Relaxed surfaces of B12Ti2AlMg3 (P6mm)

Miller indices refer to the conventional cell with roughly a = 3.0 Å, c = 20.4 Å. A slab's termination, or an adsorbate's site, needn't be the most stable one. Unless it was free, the lattice is the bulk crystal's, which may come from another functional.

A (0001) slab (1 Al, 12 B, 3 Mg and 2 Ti atoms), relaxed in r2SCAN with the first 9 atoms held:
18
Lattice="3.0346 0 0 -1.5173 2.6281 0 0 0 33.1839" pbc="T T F"
B 1.517 0.876 12.597
B 0 1.752 12.597
Mg 0 0 14.342
B 1.517 0.876 16.171
B 0 1.752 16.171
Ti 0 0 17.782
B 1.517 0.876 19.374
B 0 1.752 19.374
Ti 0 0 20.961
Mg 0 0 7.367
B 1.517 0.876 9.08
B 0 1.752 9.08
Mg 0 0 10.849
B 1.517 0.876 22.613
B 0 1.752 22.613
Al 0 0 24.343
B 1.517 0.876 25.796
B 0 1.752 25.796

A (0001) slab (2 Al, 24 B, 6 Mg and 4 Ti atoms), relaxed in r2SCAN with the first 22 atoms held:
36
Lattice="3.0346 0 0 0 5.2561 0 0 0 35.022" pbc="T T F"
B 1.517 0.876 12.597
B 0 1.752 12.597
B 0 3.504 12.597
B 1.517 4.38 12.597
Mg 0 0 14.342
Mg 1.517 2.628 14.342
B 1.517 0.876 16.171
B 0 1.752 16.171
B 0 3.504 16.171
B 1.517 4.38 16.171
Ti 0 0 17.782
Ti 1.517 2.628 17.782
B 1.517 0.876 19.374
B 0 1.752 19.374
B 0 3.504 19.374
B 1.517 4.38 19.374
Ti 0 0 20.961
Ti 1.517 2.628 20.961
B 1.517 0.876 22.632
B 0 1.752 22.632
B 0 3.504 22.632
B 1.517 4.38 22.632
Mg 0 0 7.49
B 1.517 0.922 9.06
B 0 1.76 9.075
B 0 3.496 9.075
B 1.517 4.334 9.06
Mg 0 0 10.826
Mg 1.517 2.628 10.815
Al 0 0 24.34
Al 1.517 2.628 24.303
B 1.517 0.869 25.822
B 0 1.736 25.826
B 0 3.52 25.826
B 1.517 4.387 25.822
Mg 1.517 2.628 27.522
